Relaxed point defects in Ge3N4 (Fd-3m)

Each is one defect in a periodic cell, named by the atoms that it adds and removes. Nearby atoms may have rearranged, and its site needn't be the most stable one. Unless it was free, the lattice is the bulk crystal's, which may come from another functional.

One interstitial N atom (Ge36N49, charge -1), loosely relaxed in r2SCAN:
85
Lattice="-8.215 -4.1075 4.1075 -4.1075 4.1075 8.215 -4.1075 8.215 -4.1075" pbc="T T T"
Ge -4.13 6.159 -2.08
N -6.113 6.216 -1.991
Ge -2.017 2.005 -0.059
N -10.214 4.022 -0.075
N -4.179 6.23 -0.108
N -4.032 1.981 0.007
Ge -8.234 4.098 -0.007
Ge -6.17 6.142 -0.005
N -6.087 8.111 -0.048
N -6.249 4.155 0.057
N -8.158 6.09 0.083
Ge -7.174 1.022 1.046
Ge -11.319 5.112 1.012
Ge -7.149 9.04 1.209
N -2.032 1.975 1.857
Ge -4.062 2.135 1.929
Ge -2.069 0.012 2.047
N -4.036 0.091 1.984
N -10.351 1.975 1.975
N -8.153 4.14 1.988
Ge -6.154 4.09 2.05
N -4.179 4.144 1.994
N -6.242 6.076 1.996
N -8.279 -0.077 2.11
N -6.059 2.11 2.148
N -12.405 4.022 2.104
Ge -8.24 6.096 2.094
N -10.233 6.178 2.135
Ge -10.306 8.174 2.074
N -8.312 8.006 2.244
Ge -5.13 -0.993 3.105
Ge -9.256 3.057 3.08
Ge -5.137 7.172 3.082
N -3.637 2.419 3.713
N -8.274 -2.028 3.997
N -10.199 -0.076 4.006
N -6.058 3.99 4.034
Ge -4.053 4.204 4.004
Ge -8.243 -0.045 4.12
Ge -6.22 1.994 4.146
Ge -12.337 4.091 4.097
Ge -10.301 6.13 4.112
N -8.296 6.149 4.088
N -10.235 8.109 4.069
N -6.322 -0.018 4.197
N -8.178 1.968 4.174
N -10.355 4.15 4.171
N -12.29 6.07 4.18
Ge -8.239 8.151 4.151
N -6.235 8.257 4.174
N -8.159 10.166 4.154
N -4.407 1.625 4.518
Ge -11.277 1.064 5.07
Ge -7.175 5.074 5.139
Ge -11.322 9.225 5.141
N -8.183 0.031 6.107
N -12.259 4.148 6.097
N -4.034 4.151 6.052
N -10.357 6.074 6.094
N -8.155 8.268 6.099
N -6.324 1.943 6.157
Ge -8.247 2.015 6.189
N -10.203 2.127 6.221
N -8.286 4.017 6.232
Ge -10.267 4.093 6.161
Ge -12.333 6.136 6.172
N -6.079 6.206 6.197
N -12.404 8.126 6.239
N -14.294 6.186 6.25
Ge -5.132 3.036 7.134
Ge -9.299 -1.053 7.193
Ge -9.261 7.177 7.171
N -10.191 4.051 8.15
Ge -10.229 2.086 8.247
N -8.276 2.132 8.173
Ge -8.193 4.092 8.21
N -6.22 4.14 8.25
Ge -14.384 6.144 8.215
N -12.385 6.21 8.165
N -10.245 0.169 8.276
N -12.237 2.017 8.276
Ge -10.28 -0.018 10.24
N -10.323 1.996 10.215
Ge -12.297 2.037 10.26
Ge -14.365 4.096 10.257

One interstitial N atom (Ge36N49, charge -3), loosely relaxed in r2SCAN:
85
Lattice="-8.215 -4.1075 4.1075 -4.1075 4.1075 8.215 -4.1075 8.215 -4.1075" pbc="T T T"
Ge -4.104 6.169 -2.069
N -6.096 6.22 -2.007
N -10.2 4.067 -0.068
N -4.176 6.244 -0.114
N -6.099 8.138 -0.124
N -4.046 1.959 0.023
Ge -2.029 1.992 -0.021
Ge -8.221 4.121 -0.021
N -6.244 4.129 0.01
Ge -6.151 6.127 -0.019
N -8.142 6.104 0.061
Ge -7.216 1.028 1.036
Ge -11.268 5.181 1.024
Ge -7.18 9.232 1.083
N -2.1 1.962 1.928
N -6.128 5.843 1.922
N -4.056 0.045 1.955
Ge -2.058 -0.015 2.013
N -10.343 2.015 2.018
Ge -4.103 2.049 1.976
Ge -6.172 3.978 2.031
N -4.153 4.023 2.028
N -8.173 4.15 1.976
N -8.268 -0.082 2.14
Ge -10.259 0.018 2.122
N -6.094 2.071 2.106
N -12.367 4.074 2.097
Ge -8.11 6.126 2.081
N -10.127 6.325 2.117
N -7.305 7.828 2.368
Ge -5.372 7.236 2.996
Ge -5.145 -1.014 3.076
Ge -9.269 3.092 3.088
N -4.039 2.2 3.83
N -8.269 -1.984 4.023
N -10.21 -0.09 4.05
N -6.089 3.985 4.049
Ge -4.094 4.129 4.02
N -10.162 8.173 4.039
Ge -8.201 0.02 4.084
N -8.237 1.983 4.14
Ge -12.356 4.139 4.074
N -12.271 6.131 4.14
Ge -10.257 6.187 4.087
N -8.27 6.183 4.082
Ge -8.087 8.198 4.113
N -6.25 0.075 4.174
N -10.376 4.208 4.161
N -8.116 10.188 4.235
Ge -5.95 2.013 4.309
N -6.11 8.327 4.368
Ge -11.343 1.022 5.084
Ge -11.319 9.272 5.105
Ge -7.197 5.071 5.155
N -4.715 1.303 5.887
N -8.215 0.059 6.075
Ge -8.433 2.076 6.077
N -12.341 4.196 6.068
N -4.052 4.158 6.055
N -10.393 6.12 6.064
Ge -12.356 6.197 6.137
N -8.149 8.267 6.116
Ge -6.231 0.156 6.215
N -10.323 2.147 6.214
N -6.649 2.166 6.168
N -8.413 4.102 6.216
Ge -10.362 4.151 6.168
N -6.108 6.199 6.236
N -14.277 6.276 6.239
N -12.403 8.186 6.205
Ge -5.1 2.87 7.037
Ge -9.287 -1.028 7.152
Ge -9.255 7.166 7.155
N -10.25 4.052 8.137
N -12.388 6.25 8.146
N -12.32 2 8.247
Ge -10.335 2.085 8.228
N -8.379 2.118 8.171
Ge -8.208 4.068 8.175
N -10.337 0.099 8.253
N -6.221 4.123 8.251
Ge -14.357 6.174 8.251
Ge -12.363 2.03 10.234
N -10.373 1.995 10.208
Ge -10.297 0.008 10.252

One interstitial N atom (Ge36N49, charge +2, atomic moments summing to 0.8 μB), loosely relaxed in r2SCAN:
85
Lattice="-8.215 -4.1075 4.1075 -4.1075 4.1075 8.215 -4.1075 8.215 -4.1075" pbc="T T T"
Ge -4.122 6.137 -2.043
N -6.115 6.219 -1.978
N -10.235 3.922 -0.16
N -4.166 6.241 -0.07
N -6.084 8.147 -0.072
Ge -2.11 2.067 -0.016
Ge -8.224 4.124 0.017
Ge -6.137 6.16 -0.017
N -4.056 1.988 0.083
N -6.231 4.19 0.081
N -8.138 6.117 0.118
Ge -11.668 4.732 0.656
Ge -7.193 1.029 1.034
Ge -7.173 9.258 0.99
N -10.439 6.008 1.192
N -4.062 0.065 1.999
N -10.347 2.007 1.978
N -2.118 1.983 1.986
Ge -6.141 4.096 2.042
N -8.169 4.246 1.993
N -6.13 6.113 1.995
N -8.283 -0.065 2.132
Ge -10.262 0.023 2.069
Ge -2.102 -0.012 2.064
N -6.102 2.128 2.112
Ge -4.103 2.052 2.068
N -12.449 3.991 2.111
N -4.172 4.04 2.116
Ge -7.975 6.234 2.109
N -8.271 8.173 2.128
N -10.245 6.395 2.281
Ge -5.156 -1.022 3.114
Ge -9.259 3.112 3.073
Ge -5.083 7.215 3.104
N -8.388 -2.028 3.972
N -10.201 -0.061 4.047
N -4.191 2.124 4.039
N -6.103 4.057 4.023
N -8.293 6.252 4.035
Ge -8.216 0.015 4.117
Ge -6.189 2.081 4.071
Ge -12.314 4.126 4.116
Ge -4.108 4.107 4.093
N -10.202 8.182 4.074
Ge -8.213 8.241 4.138
N -6.232 0.103 4.214
N -8.166 2.009 4.169
N -10.34 4.225 4.17
N -12.228 6.112 4.175
N -6.229 8.275 4.178
N -8.167 10.213 4.164
Ge -10.252 6.212 4.291
Ge -11.296 1.031 5.136
Ge -7.189 5.128 5.14
Ge -11.326 9.264 5.16
N -8.117 0.072 6.098
Ge -8.259 2.081 6.147
N -6.256 2.075 6.079
N -12.24 4.191 6.1
N -4.054 4.172 6.078
N -8.149 8.283 6.107
Ge -6.117 0.225 6.226
N -10.215 2.123 6.234
Ge -10.279 4.098 6.188
N -8.301 4.057 6.229
N -10.335 6.109 6.167
N -14.303 6.198 6.192
Ge -12.335 6.164 6.186
N -6.126 6.242 6.206
N -12.397 8.15 6.244
Ge -9.234 -1.027 7.177
Ge -5.162 3.1 7.17
Ge -9.233 7.209 7.23
N -8.29 2.122 8.143
Ge -10.261 2.056 8.236
N -10.211 4.04 8.161
Ge -8.235 4.104 8.227
Ge -14.368 6.113 8.189
N -12.393 6.234 8.16
N -10.334 0.068 8.267
N -12.242 1.989 8.283
N -6.247 4.173 8.283
Ge -10.267 -0.027 10.219
N -10.346 1.979 10.23
Ge -12.346 2.062 10.234

One interstitial N atom (Ge36N49, charge -2, atomic moments summing to 0.8 μB), loosely relaxed in r2SCAN:
85
Lattice="-8.215 -4.1075 4.1075 -4.1075 4.1075 8.215 -4.1075 8.215 -4.1075" pbc="T T T"
N -6.096 6.222 -1.997
Ge -4.089 6.167 -2.037
N -10.199 4.064 -0.07
N -4.174 6.244 -0.093
N -6.1 8.157 -0.13
N -4.051 1.962 0.042
Ge -2.047 1.998 -0.019
Ge -8.22 4.125 -0.029
N -6.238 4.151 0.014
Ge -6.164 6.161 -0.016
N -8.148 6.103 0.056
Ge -7.225 1.016 1.017
Ge -11.269 5.17 1.027
Ge -7.209 9.256 1.039
N -6.122 5.915 1.927
N -4.058 0.045 1.96
Ge -2.047 -0.018 2.011
N -10.325 2.003 2.02
Ge -4.107 2.038 2.014
N -2.118 1.967 1.952
Ge -6.149 4.04 1.997
N -8.164 4.164 1.966
N -8.267 -0.09 2.138
Ge -10.258 0.006 2.105
N -6.119 2.096 2.09
N -4.155 4.012 2.058
N -12.363 4.078 2.111
Ge -8.143 6.123 2.075
N -10.14 6.323 2.111
N -8.743 9.37 2.054
N -7.388 7.832 2.32
Ge -5.282 7.217 3.028
Ge -5.148 -1.02 3.074
Ge -9.268 3.106 3.07
N -4.176 2.155 3.914
N -8.277 -1.995 4.029
N -10.208 -0.09 4.049
N -6.119 4.041 4.003
N -10.176 8.176 4.032
Ge -8.217 -0.009 4.092
N -8.213 1.985 4.118
Ge -6.187 2.073 4.099
Ge -12.349 4.142 4.081
Ge -4.127 4.108 4.057
N -12.265 6.129 4.148
Ge -10.261 6.196 4.096
N -8.285 6.199 4.077
Ge -8.119 8.223 4.098
N -6.247 0.083 4.165
N -10.364 4.208 4.158
N -6.119 8.311 4.331
N -8.107 10.215 4.289
Ge -11.331 1.018 5.101
Ge -7.205 5.101 5.143
Ge -11.305 9.264 5.113
N -6.523 2.166 6.035
N -8.2 0.072 6.074
Ge -8.36 2.083 6.098
N -4.055 4.146 6.063
N -12.317 4.193 6.074
N -10.382 6.117 6.075
Ge -12.354 6.189 6.142
N -8.143 8.266 6.115
Ge -6.225 0.126 6.173
N -10.28 2.139 6.206
Ge -10.337 4.144 6.159
N -8.382 4.086 6.217
N -6.104 6.2 6.234
N -14.291 6.266 6.226
N -12.399 8.179 6.204
Ge -5.095 2.891 7.082
Ge -9.274 -1.028 7.159
Ge -9.248 7.173 7.161
N -8.34 2.112 8.135
N -10.241 4.042 8.135
N -12.391 6.248 8.141
Ge -10.321 2.063 8.211
Ge -8.215 4.078 8.187
Ge -14.362 6.172 8.247
N -10.353 0.074 8.253
N -12.302 1.988 8.253
N -6.224 4.122 8.252
Ge -12.353 2.026 10.242
N -10.363 1.985 10.196
Ge -10.291 0 10.252

One interstitial Ge atom (Ge37N48, charge +4), loosely relaxed in r2SCAN:
85
Lattice="-8.215 -4.1075 4.1075 -4.1075 4.1075 8.215 -4.1075 8.215 -4.1075" pbc="T T T"
Ge -4.101 6.15 -2.071
Ge -6.129 8.205 -2.09
N -6.071 6.239 -2.001
N -10.174 4.052 -0.066
N -4.138 6.204 -0.078
N -5.971 8.097 -0.138
Ge -2.086 2.046 -0.008
Ge -8.192 4.116 0.008
Ge -6.117 6.151 -0.027
N -4.062 1.974 0.078
N -6.203 4.185 0.054
N -8.123 6.11 0.075
Ge -7.2 1.003 1.01
Ge -11.3 5.112 0.988
Ge -6.674 9.233 1.047
N -4.038 0.049 1.991
N -10.351 1.982 1.963
N -2.142 1.957 1.974
N -8.136 4.183 1.998
Ge -6.093 4.175 1.987
N -6.202 6.107 1.969
Ge -8.175 6.165 2.037
N -8.284 -0.063 2.133
Ge -4.098 2.018 2.056
N -6.097 2.13 2.114
N -12.354 4.035 2.088
N -10.196 6.213 2.13
N -7.999 8.206 2.061
N -4.162 3.997 2.165
Ge -10.758 7.962 2.328
Ge -5.108 -1.099 3.018
Ge -9.346 3.134 3.008
Ge -5.112 7.192 3.089
Ge -6.635 2.322 3.869
N -8.286 -1.978 4.043
N -10.253 -0.09 4.025
N -6.105 4.079 4.037
N -8.268 6.265 4.006
Ge -8.33 -0.028 4.078
N -6.236 0.041 4.147
N -3.907 2.049 4.113
Ge -12.256 4.084 4.072
Ge -4.096 4.11 4.141
N -10.2 8.147 4.069
Ge -8.179 8.24 4.1
N -8.135 10.198 4.147
N -8.364 1.974 4.179
N -10.326 4.185 4.186
N -12.252 6.11 4.168
Ge -10.205 6.111 4.175
N -6.208 8.289 4.173
Ge -11.308 1.007 5.138
Ge -4.993 0.989 5.117
Ge -7.205 5.176 5.155
Ge -11.297 9.282 5.163
N -8.37 0.078 6.074
N -6.235 1.977 6.078
N -12.27 4.2 6.085
N -4.04 4.165 6.104
N -10.301 6.088 6.107
Ge -6.181 8.206 6.145
N -8.156 8.277 6.068
N -10.262 2.128 6.249
Ge -8.346 2.077 6.175
N -8.288 4.032 6.214
Ge -10.306 4.104 6.195
Ge -12.242 6.212 6.191
N -6.102 6.229 6.234
Ge -14.347 8.243 6.178
N -12.352 8.188 6.24
N -14.177 6.301 6.293
Ge -9.36 -1.082 7.239
Ge -5.111 3.131 7.24
Ge -9.217 7.195 7.191
N -8.281 2.114 8.128
Ge -10.297 2.051 8.226
N -10.208 4.027 8.158
Ge -8.227 4.105 8.215
Ge -14.334 6.169 8.235
N -12.349 6.243 8.171
N -10.353 0.07 8.312
N -12.274 1.977 8.297
N -6.241 4.178 8.276
N -10.351 1.978 10.193
Ge -12.337 2.049 10.269

One interstitial Ge atom (Ge37N48, charge +2), loosely relaxed in r2SCAN:
85
Lattice="-8.215 -4.1075 4.1075 -4.1075 4.1075 8.215 -4.1075 8.215 -4.1075" pbc="T T T"
Ge -4.099 6.16 -2.059
N -6.079 6.251 -1.992
N -10.192 4.034 -0.079
N -4.153 6.229 -0.076
N -6.03 8.161 -0.129
Ge -2.047 2.077 -0.012
Ge -8.208 4.115 -0.002
N -6.219 4.215 0.019
Ge -6.149 6.193 -0.026
N -4.029 2.002 0.055
N -8.16 6.128 0.057
Ge -7.186 1.032 0.997
Ge -11.301 5.068 0.999
Ge -6.951 9.312 0.958
N -4.013 0.067 1.948
N -6.214 6.121 1.947
Ge -2.032 0 2.014
N -10.337 1.998 1.964
Ge -4.108 2.044 2.037
N -2.15 1.963 1.967
N -6.087 2.196 2.026
N -8.128 4.182 1.976
Ge -6.095 4.183 1.963
Ge -8.191 6.145 2.037
N -8.274 -0.048 2.102
N -12.381 4.028 2.099
N -4.139 4.04 2.115
N -7.972 8.185 2.086
N -10.196 6.013 2.209
Ge -10.917 7.685 2.588
Ge -5.105 -1.031 2.98
Ge -9.263 3.097 3.039
Ge -5.13 7.202 3.07
N -6.211 0.181 3.91
Ge -6.331 2.251 3.899
N -8.248 -1.97 4.045
N -10.189 -0.056 4.015
N -6.088 4.126 3.961
N -8.233 6.245 4.028
Ge -8.216 0.003 4.067
N -4.153 2.102 4.057
Ge -12.289 4.105 4.083
Ge -4.112 4.124 4.114
Ge -8.19 8.232 4.123
N -8.157 10.207 4.144
N -8.188 1.995 4.161
N -10.318 4.115 4.226
N -12.247 6.118 4.152
N -6.216 8.291 4.177
Ge -10.112 6.002 4.273
N -10.199 8.064 4.26
Ge -11.272 1.032 5.124
Ge -7.15 5.146 5.148
Ge -11.3 9.268 5.206
Ge -5.432 0.606 5.549
N -6.214 2.244 5.977
N -8.411 0.056 6.102
N -12.264 4.192 6.082
N -4.019 4.209 6.093
N -8.132 8.285 6.086
N -10.189 2.117 6.243
Ge -8.213 2.094 6.157
Ge -10.303 4.06 6.222
N -8.278 4.058 6.215
N -10.316 6.046 6.16
Ge -12.29 6.191 6.161
N -6.07 6.237 6.227
N -14.246 6.278 6.23
N -12.387 8.171 6.243
Ge -9.418 -1.078 7.236
Ge -5.104 3.174 7.193
Ge -9.219 7.205 7.191
N -8.245 2.112 8.134
N -12.375 6.238 8.14
Ge -10.255 2.042 8.213
N -10.186 4.024 8.169
Ge -8.197 4.125 8.195
Ge -14.358 6.161 8.205
N -10.366 0.07 8.316
N -12.249 2.002 8.267
N -6.212 4.206 8.271
N -10.325 1.986 10.179
Ge -12.306 2.077 10.249
Ge -10.259 0.024 10.283
Ge -14.364 4.118 10.257

One interstitial Ge atom (Ge37N48, charge +3, atomic moments summing to 0.8 μB), loosely relaxed in r2SCAN:
85
Lattice="-8.215 -4.1075 4.1075 -4.1075 4.1075 8.215 -4.1075 8.215 -4.1075" pbc="T T T"
Ge -4.102 6.151 -2.068
Ge -6.128 8.211 -2.089
N -6.073 6.244 -1.997
N -10.182 4.041 -0.074
N -4.14 6.205 -0.072
N -5.985 8.119 -0.133
Ge -2.073 2.063 -0.001
Ge -8.201 4.118 0.004
N -6.21 4.201 0.036
Ge -6.132 6.169 -0.029
N -4.05 1.989 0.08
N -8.145 6.126 0.063
Ge -7.196 1.014 1.006
Ge -11.302 5.086 0.988
Ge -6.784 9.258 1.014
N -4.018 0.057 1.969
N -10.35 1.988 1.959
N -2.148 1.962 1.991
N -8.134 4.183 1.987
Ge -6.086 4.183 1.971
N -6.204 6.113 1.955
Ge -8.18 6.156 2.036
N -8.289 -0.06 2.115
Ge -4.111 2.015 2.071
N -6.096 2.173 2.068
N -12.362 4.027 2.094
N -7.971 8.183 2.082
N -4.147 4.001 2.159
N -10.195 6.113 2.155
Ge -10.781 7.834 2.43
Ge -5.113 -1.058 2.987
Ge -9.321 3.121 3.017
Ge -5.119 7.192 3.082
N -6.252 0.143 3.949
Ge -6.553 2.312 3.866
N -8.273 -1.981 4.045
N -10.218 -0.079 4.027
N -6.103 4.113 3.988
N -8.262 6.253 4.017
Ge -8.267 -0.02 4.073
Ge -12.266 4.085 4.082
Ge -4.112 4.098 4.142
Ge -8.182 8.235 4.105
N -8.152 10.205 4.135
N -8.312 1.984 4.169
N -4.053 2.003 4.16
N -10.324 4.155 4.204
N -12.24 6.106 4.17
Ge -10.177 6.064 4.222
N -10.198 8.117 4.152
N -6.21 8.287 4.177
Ge -11.284 1.01 5.141
Ge -7.189 5.165 5.153
Ge -11.299 9.277 5.183
Ge -5.173 0.861 5.283
N -6.255 2.204 5.996
N -8.354 0.066 6.089
N -12.26 4.19 6.089
N -4.023 4.191 6.1
N -10.306 6.072 6.135
Ge -6.167 8.212 6.149
N -8.144 8.279 6.075
Ge -8.269 2.084 6.177
N -8.293 4.049 6.219
Ge -10.3 4.082 6.21
Ge -12.259 6.198 6.185
N -6.091 6.229 6.234
Ge -14.351 8.238 6.176
N -12.365 8.179 6.242
N -10.219 2.116 6.251
N -14.197 6.285 6.268
Ge -9.363 -1.081 7.241
Ge -5.114 3.169 7.211
Ge -9.215 7.199 7.195
N -8.268 2.113 8.138
Ge -10.281 2.041 8.219
N -10.199 4.023 8.168
Ge -8.215 4.117 8.208
Ge -14.345 6.164 8.219
N -12.36 6.241 8.161
N -10.362 0.053 8.313
N -12.264 1.978 8.282
N -6.229 4.196 8.28
N -10.339 1.977 10.183
Ge -12.324 2.061 10.259

N in place of one Ge atom (Ge35N49, charge +1), loosely relaxed in r2SCAN:
84
Lattice="-8.215 -4.1075 4.1075 -4.1075 4.1075 8.215 -4.1075 8.215 -4.1075" pbc="T T T"
Ge -4.116 5.995 -2.049
N -6.045 6.27 -1.991
N -10.127 3.97 -0.135
N -4.166 6.259 -0.109
N -6.05 8.147 -0.118
Ge -2.197 2.063 -0.005
Ge -8.266 4.112 0.002
N -8.141 6.112 0.047
Ge -6.184 6.154 0
N -4.103 1.976 0.069
N -6.242 4.185 0.06
Ge -7.173 1.008 1.029
N -12.099 5.193 1.01
Ge -7.158 9.257 1.023
N -12.235 4.362 1.829
N -4.114 0.048 2.004
N -10.364 1.981 2.001
N -2.152 1.966 1.973
N -8.147 4.175 1.99
N -6.241 6.1 1.967
Ge -8.267 6.162 2.041
Ge -2.218 -0.024 2.073
N -6.109 2.119 2.135
Ge -4.161 2.057 2.062
N -4.181 4.046 2.1
Ge -6.191 4.115 2.054
Ge -10.257 8.171 2.06
N -8.231 8.189 2.099
N -8.281 -0.116 2.171
N -10.132 6.3 2.181
Ge -9.282 3.127 3.048
Ge -5.204 -1.067 3.122
Ge -5.17 7.184 3.078
N -10.182 -0.099 4.046
N -4.169 2.109 4.032
N -6.079 4.04 4.043
Ge -8.235 0.146 4.113
Ge -6.152 2.07 4.127
Ge -4.095 4.081 4.097
Ge -10.262 6.171 4.055
N -8.234 6.221 4.072
N -10.17 8.179 4.063
Ge -8.191 8.198 4.068
N -6.277 0.07 4.179
N -8.166 2.043 4.169
N -10.376 4.174 4.166
N -12.267 6.07 4.161
N -6.219 8.285 4.193
N -8.15 10.21 4.207
N -8.177 -2.202 4.275
Ge -12.334 4.107 4.253
Ge -11.287 1.032 5.145
Ge -7.179 5.123 5.137
Ge -11.266 9.235 5.12
N -8.168 0.065 6.083
N -6.231 1.981 6.098
N -12.26 4.161 6.136
N -4.051 4.173 6.102
N -10.344 6.075 6.07
N -8.145 8.217 6.115
N -10.195 2.121 6.227
Ge -8.199 2.061 6.182
N -8.276 4.039 6.236
Ge -10.259 4.111 6.165
N -14.28 6.197 6.198
Ge -12.308 6.19 6.175
Ge -14.361 8.197 6.211
N -12.34 8.162 6.191
N -6.053 6.21 6.281
Ge -9.248 -1.039 7.188
Ge -5.135 3.074 7.204
Ge -9.302 7.171 7.183
N -10.207 4.01 8.149
N -12.267 1.98 8.248
Ge -10.255 2.023 8.207
N -8.278 2.113 8.16
Ge -8.255 4.084 8.218
Ge -14.362 6.209 8.213
N -12.348 6.18 8.164
N -10.34 0.058 8.288
N -6.25 4.182 8.308
Ge -12.331 2.032 10.148
N -10.381 1.977 10.205
Ge -14.364 4.095 10.254

N in place of one Ge atom (Ge35N49, charge +3, atomic moments summing to 1.4 μB), loosely relaxed in r2SCAN:
84
Lattice="-8.215 -4.1075 4.1075 -4.1075 4.1075 8.215 -4.1075 8.215 -4.1075" pbc="T T T"
Ge -4.119 5.995 -2.051
N -6.056 6.266 -1.991
N -10.08 3.914 -0.187
N -4.172 6.264 -0.114
N -6.056 8.151 -0.115
Ge -2.223 2.061 -0.007
Ge -8.196 4.115 0.007
Ge -6.174 6.16 -0.005
N -4.11 1.975 0.071
N -6.232 4.185 0.06
N -8.151 6.107 0.056
Ge -7.181 1.011 1.04
N -12.056 5.158 0.997
Ge -7.179 9.257 1.015
N -12.134 4.33 1.819
N -4.122 0.049 2.001
N -10.365 1.977 1.995
N -2.137 1.958 1.965
N -8.156 4.184 1.984
N -6.225 6.101 1.966
Ge -8.19 6.162 2.045
Ge -2.238 -0.024 2.072
N -6.112 2.123 2.132
Ge -4.16 2.054 2.062
N -4.183 4.042 2.103
Ge -6.178 4.11 2.056
N -8.252 8.176 2.113
N -8.287 -0.118 2.172
N -10.076 6.358 2.24
Ge -5.204 -1.061 3.118
Ge -9.284 3.124 3.05
Ge -5.16 7.178 3.08
N -10.182 -0.104 4.047
N -4.178 2.114 4.033
N -6.088 4.045 4.039
Ge -8.237 0.159 4.11
Ge -6.166 2.077 4.117
Ge -4.106 4.088 4.091
Ge -10.273 6.162 4.131
N -8.254 6.227 4.067
N -10.188 8.168 4.055
Ge -8.207 8.195 4.089
N -6.275 0.071 4.182
N -8.171 2.05 4.169
N -10.376 4.182 4.166
N -12.268 6.074 4.159
N -6.225 8.264 4.191
N -8.152 10.205 4.203
N -8.079 -2.226 4.284
Ge -12.336 4.109 4.254
Ge -11.291 1.03 5.143
Ge -7.184 5.115 5.141
Ge -11.29 9.245 5.121
N -8.165 0.064 6.077
N -6.237 2.001 6.098
N -12.269 4.167 6.138
N -4.049 4.178 6.103
N -10.355 6.083 6.092
N -8.152 8.215 6.112
Ge -6.165 0.038 6.161
N -10.205 2.124 6.227
Ge -8.217 2.07 6.173
N -8.289 4.044 6.238
Ge -10.27 4.107 6.171
N -14.293 6.206 6.213
Ge -12.322 6.176 6.175
N -12.364 8.153 6.208
Ge -6.155 8.195 6.159
N -6.059 6.21 6.28
Ge -9.247 -1.042 7.173
Ge -5.136 3.085 7.206
Ge -9.294 7.172 7.189
N -12.267 1.978 8.244
Ge -10.268 2.034 8.202
N -8.289 2.116 8.155
N -10.22 4.019 8.151
Ge -8.263 4.088 8.22
Ge -14.375 6.129 8.221
N -12.371 6.196 8.158
N -10.341 0.055 8.272
N -6.239 4.188 8.312
Ge -12.335 2.036 10.137
Ge -10.27 -0.009 10.24
N -10.38 1.973 10.206

N in place of one Ge atom (Ge35N49, charge -1), loosely relaxed in r2SCAN:
84
Lattice="-8.215 -4.1075 4.1075 -4.1075 4.1075 8.215 -4.1075 8.215 -4.1075" pbc="T T T"
Ge -4.073 6.227 -1.991
N -6.105 6.273 -1.951
N -10.264 3.991 -0.052
N -4.179 6.227 -0.057
N -6.066 8.174 -0.072
N -4.053 2.002 0.037
Ge -2.063 2.058 -0.017
Ge -8.254 4.104 0.032
Ge -6.18 6.171 0.009
N -6.232 4.177 0.053
N -8.16 6.073 0.074
Ge -7.217 1.016 1.016
Ge -11.277 5.162 1.041
Ge -7.207 9.23 1.002
N -8.285 8.145 1.943
N -4.051 0.079 1.987
N -10.351 1.965 1.966
N -2.123 2.003 1.976
Ge -4.119 2.066 2.04
Ge -6.174 4.105 2.043
N -8.149 4.171 1.973
N -6.196 6.087 1.979
Ge -10.16 8.23 2.028
N -8.287 -0.079 2.129
Ge -2.06 0.02 2.063
N -6.105 2.113 2.1
N -4.179 4.039 2.11
N -12.384 4.07 2.118
N -10.18 6.262 2.154
Ge -8.141 6.26 2.153
Ge -5.134 -1.029 3.105
Ge -9.239 3.079 3.057
Ge -5.106 7.185 3.088
N -8.29 -1.984 4.049
N -10.248 -0.072 3.985
N -4.179 2.128 4.017
N -6.084 4.017 4.033
N -8.28 6.06 4.038
Ge -8.228 0.004 4.09
Ge -6.169 2.045 4.084
Ge -12.312 4.136 4.115
Ge -4.112 4.088 4.106
Ge -10.152 6.14 4.124
N -6.259 0.068 4.153
N -8.16 1.986 4.173
N -10.35 4.145 4.163
N -12.199 6.14 4.179
N -10.05 8.282 4.181
N -6.062 8.264 4.16
N -8.287 10.042 4.258
N -8.681 8.578 4.472
Ge -11.303 1.011 5.123
Ge -7.209 5.095 5.112
Ge -11.331 9.296 5.209
N -8.289 8.365 5.935
Ge -6.183 8.161 6.024
N -8.115 0.066 6.118
N -6.24 1.981 6.086
N -4.057 4.139 6.123
N -12.241 4.172 6.079
N -10.336 6.078 6.09
Ge -8.218 2.033 6.168
N -10.206 2.091 6.232
N -8.289 4.01 6.247
Ge -10.272 4.079 6.151
N -14.316 6.223 6.216
Ge -12.315 6.167 6.162
N -6.107 6.2 6.223
Ge -14.391 8.196 6.183
N -12.404 8.152 6.248
Ge -9.224 -1.021 7.197
Ge -5.179 3.051 7.197
Ge -9.288 7.194 7.161
N -10.221 4.026 8.146
N -12.392 6.238 8.138
Ge -10.276 2.034 8.228
N -8.296 2.119 8.166
Ge -8.237 4.107 8.215
Ge -14.397 6.022 8.17
N -10.336 0.05 8.294
N -12.244 1.949 8.294
N -6.243 4.172 8.289
N -10.341 1.972 10.218
Ge -12.326 2.044 10.278
